Relaxed structures: P63/mmc Re(0001) on R-3c NdAlO3(10-14)

12 cells of Re(0001) on 2 of NdAlO3(10-14), with [11-20] along [1-210]; the film is strained by +4.8% and −3.4% in the plane and −0.4% along its normal. The learned potential PET-MAD placed the film on the substrate, for up to three pairs of terminations. DFT then relaxed up to 6 Å on each side of the interface, with the rest of the substrate held and the rest of the film rigid, and the same atoms of each slab alone.

The interface (Al28Nd28O84Re72), relaxed in r2SCAN+rVV10:
212
Lattice="5.3164 0 0 0 14.9803 0 0 0 44.8" pbc="T T F"
O 1.67 3.624 6.93
O 3.642 7.37 6.932
O 1.67 11.114 6.93
O 3.642 14.861 6.932
O 0.041 1.733 7.899
Nd 2.65 1.732 7.893
Nd 2.665 5.48 7.892
O 5.276 5.481 7.897
O 0.041 9.223 7.899
Nd 2.65 9.222 7.893
Nd 2.665 12.97 7.892
O 5.276 12.971 7.897
Al 0.21 3.614 8.029
Al 5.105 7.358 8.03
Al 0.21 11.104 8.029
Al 5.105 14.848 8.03
O 3.891 3.571 9.059
O 1.423 7.316 9.063
O 3.891 11.061 9.059
O 1.423 14.806 9.063
O 1.191 3.666 9.539
O 4.122 7.412 9.54
O 1.191 11.157 9.539
O 4.122 14.902 9.54
O 2.555 1.747 10.636
Al 2.665 3.62 10.638
O 2.762 5.492 10.636
Al 2.65 7.365 10.64
O 2.555 9.238 10.636
Al 2.665 11.11 10.638
O 2.762 12.982 10.636
Al 2.65 14.855 10.64
Nd 0.009 1.739 10.651
Nd 5.306 5.484 10.651
Nd 0.009 9.229 10.651
Nd 5.306 12.974 10.651
O 4.111 3.519 11.85
O 4.111 11.009 11.85
O 1.205 7.264 11.851
O 1.205 14.754 11.851
O 1.453 3.739 12.131
O 3.863 7.484 12.13
O 1.453 11.229 12.131
O 3.863 14.975 12.13
O 0.251 1.759 13.326
Nd 2.658 1.759 13.326
Al 0 3.631 13.326
Nd 2.658 5.504 13.326
O 5.066 5.504 13.326
Al 0 7.376 13.326
O 0.251 9.249 13.326
Nd 2.658 9.249 13.326
Al 0 11.122 13.326
Nd 2.658 12.994 13.326
O 5.066 12.994 13.326
Al 0 14.867 13.326
O 3.862 3.468 14.521
O 1.454 7.213 14.521
O 3.862 10.958 14.521
O 1.454 14.703 14.521
O 4.113 0.079 14.77
O 1.204 3.824 14.77
O 4.113 7.569 14.77
O 1.204 11.314 14.77
Nd 0 1.787 15.964
O 2.408 1.787 15.964
Al 2.658 3.66 15.964
Nd 0 5.532 15.964
O 2.909 5.532 15.964
Al 2.658 7.405 15.964
Nd 0 9.277 15.964
O 2.408 9.277 15.964
Al 2.658 11.15 15.964
Nd 0 13.023 15.964
O 2.909 13.023 15.964
Al 2.658 14.895 15.964
O 4.113 3.496 17.159
O 1.204 7.241 17.159
O 4.113 10.986 17.159
O 1.204 14.731 17.159
O 3.862 0.107 17.408
O 1.454 3.852 17.408
O 3.862 7.597 17.408
O 1.454 11.342 17.408
O 0.251 1.816 18.602
Nd 2.658 1.816 18.602
Al 0 3.688 18.602
Nd 2.658 5.561 18.602
O 5.066 5.561 18.602
Al 0 7.433 18.602
O 0.251 9.306 18.602
Nd 2.658 9.306 18.602
Al 0 11.178 18.602
Nd 2.658 13.051 18.602
O 5.066 13.051 18.602
Al 0 14.923 18.602
O 1.501 14.801 19.739
O 3.818 3.553 19.751
O 1.48 7.311 19.777
O 3.82 11.032 19.752
O 4.149 0.104 20.098
O 1.16 3.841 20.105
O 4.144 7.594 20.109
O 1.164 11.319 20.104
Nd 0.009 1.869 21.223
Al 2.662 3.728 21.245
O 2.828 5.592 21.22
Nd 5.293 5.604 21.248
Nd 0.025 9.347 21.229
O 2.828 13.075 21.208
Nd 5.288 13.088 21.221
Al 2.641 14.938 21.244
O 2.49 1.847 21.259
Al 2.646 7.452 21.265
O 2.483 9.331 21.279
Al 2.672 11.211 21.256
O 4.161 3.675 22.324
O 4.203 11.154 22.306
O 1.116 14.856 22.291
O 1.174 7.332 22.404
O 3.784 0.01 22.835
O 1.505 3.835 22.841
O 3.784 7.537 22.861
O 1.54 11.339 22.851
O 0.031 1.87 23.75
O 0.165 9.338 23.738
Al 5.197 3.731 23.823
Al 5.239 11.209 23.813
Al 0.088 14.972 23.79
Nd 2.64 1.888 23.873
O 5.191 5.605 23.856
Al 0.058 7.468 23.852
Nd 2.607 9.345 23.926
O 5.23 13.101 23.916
Nd 2.655 5.618 23.967
Nd 2.69 13.108 23.977
O 1.581 0.055 24.799
O 3.762 11.087 24.84
O 3.717 3.688 24.925
O 1.453 7.449 25.139
Re 1.458 0.479 26.8
Re 2.908 3.124 26.839
Re 4.052 10.584 26.848
Re 2.769 8.011 26.89
Re 0.099 8.076 26.889
Re 0.087 13.032 26.932
Re 4.136 0.535 27.03
Re 0.234 2.983 27.038
Re 4.127 5.53 26.98
Re 1.409 5.556 26.977
Re 1.4 10.588 27.025
Re 2.786 13.063 27.093
Re 1.488 2.156 29.043
Re 2.792 4.664 29.031
Re 1.458 7.188 29.047
Re 4.114 7.153 29.018
Re 2.799 9.646 29.04
Re 4.099 2.196 29.081
Re 0.139 4.66 29.089
Re 0.101 9.64 29.056
Re 1.43 12.132 29.109
Re 4.115 12.125 29.067
Re 0.149 14.647 29.061
Re 2.755 14.679 29.084
Re 4.118 0.57 31.348
Re 0.134 3.059 31.342
Re 1.461 5.572 31.339
Re 4.113 5.564 31.338
Re 0.119 8.051 31.338
Re 2.777 8.052 31.342
Re 1.45 10.548 31.331
Re 2.784 13.052 31.348
Re 1.45 0.561 31.36
Re 2.781 3.069 31.354
Re 4.104 10.543 31.357
Re 0.11 13.047 31.355
Re 1.449 2.147 33.512
Re 4.107 2.147 33.512
Re 0.12 4.643 33.512
Re 2.778 4.643 33.512
Re 1.449 7.14 33.512
Re 4.107 7.14 33.512
Re 0.12 9.637 33.512
Re 2.778 9.637 33.512
Re 1.449 12.133 33.512
Re 4.107 12.133 33.512
Re 0.12 14.63 33.512
Re 2.778 14.63 33.512
Re 1.448 0.506 35.767
Re 4.107 0.506 35.767
Re 0.119 3.002 35.767
Re 2.778 3.002 35.767
Re 1.448 5.499 35.767
Re 4.107 5.499 35.767
Re 0.119 7.996 35.767
Re 2.778 7.996 35.767
Re 1.448 10.492 35.767
Re 4.107 10.492 35.767
Re 0.119 12.989 35.767
Re 2.778 12.989 35.767
Re 1.448 2.132 37.875
Re 4.106 2.132 37.875
Re 0.119 4.628 37.875
Re 2.777 4.628 37.875
Re 1.448 7.125 37.875
Re 4.106 7.125 37.875
Re 0.119 9.622 37.875
Re 2.777 9.622 37.875
Re 1.448 12.119 37.875
Re 4.106 12.119 37.875
Re 0.119 14.615 37.875
Re 2.777 14.615 37.875

The strained slab of P63/mmc Re(0001) alone (Re72), relaxed in r2SCAN+rVV10:
72
Lattice="5.3164 0 0 0 14.9803 0 0 0 24" pbc="T T F"
Re 1.371 0.574 6.547
Re 4.029 0.574 6.547
Re 0.042 3.071 6.547
Re 2.7 3.071 6.547
Re 1.371 5.568 6.547
Re 4.029 5.568 6.547
Re 0.042 8.065 6.547
Re 2.7 8.065 6.547
Re 1.371 10.561 6.547
Re 4.029 10.561 6.547
Re 0.042 13.058 6.547
Re 2.7 13.058 6.547
Re 1.371 2.193 8.641
Re 4.03 2.193 8.641
Re 0.042 4.69 8.641
Re 2.7 4.69 8.641
Re 1.371 7.187 8.641
Re 4.029 7.187 8.641
Re 0.042 9.683 8.641
Re 2.7 9.683 8.641
Re 1.371 12.18 8.641
Re 4.03 12.18 8.641
Re 0.042 14.677 8.641
Re 2.7 14.677 8.641
Re 1.371 0.584 10.928
Re 4.029 0.584 10.928
Re 0.042 3.081 10.928
Re 2.7 3.081 10.928
Re 1.371 5.578 10.928
Re 4.03 5.578 10.928
Re 0.042 8.074 10.928
Re 2.7 8.074 10.928
Re 1.371 10.571 10.928
Re 4.03 10.571 10.928
Re 0.042 13.068 10.928
Re 2.7 13.068 10.928
Re 1.371 2.162 13.098
Re 4.029 2.162 13.098
Re 0.042 4.659 13.098
Re 2.7 4.659 13.098
Re 1.371 7.156 13.098
Re 4.029 7.156 13.098
Re 0.042 9.652 13.098
Re 2.7 9.652 13.098
Re 1.371 12.149 13.098
Re 4.029 12.149 13.098
Re 0.042 14.646 13.098
Re 2.7 14.646 13.098
Re 1.371 0.521 15.352
Re 4.029 0.521 15.352
Re 0.042 3.018 15.352
Re 2.7 3.018 15.352
Re 1.371 5.515 15.352
Re 4.029 5.515 15.352
Re 0.042 8.011 15.352
Re 2.7 8.011 15.352
Re 1.371 10.508 15.352
Re 4.029 10.508 15.352
Re 0.042 13.005 15.352
Re 2.7 13.005 15.352
Re 1.37 2.147 17.461
Re 4.029 2.147 17.461
Re 0.041 4.644 17.461
Re 2.7 4.644 17.461
Re 1.37 7.141 17.461
Re 4.029 7.141 17.461
Re 0.041 9.638 17.461
Re 2.7 9.638 17.461
Re 1.37 12.134 17.461
Re 4.029 12.134 17.461
Re 0.041 14.631 17.461
Re 2.7 14.631 17.461
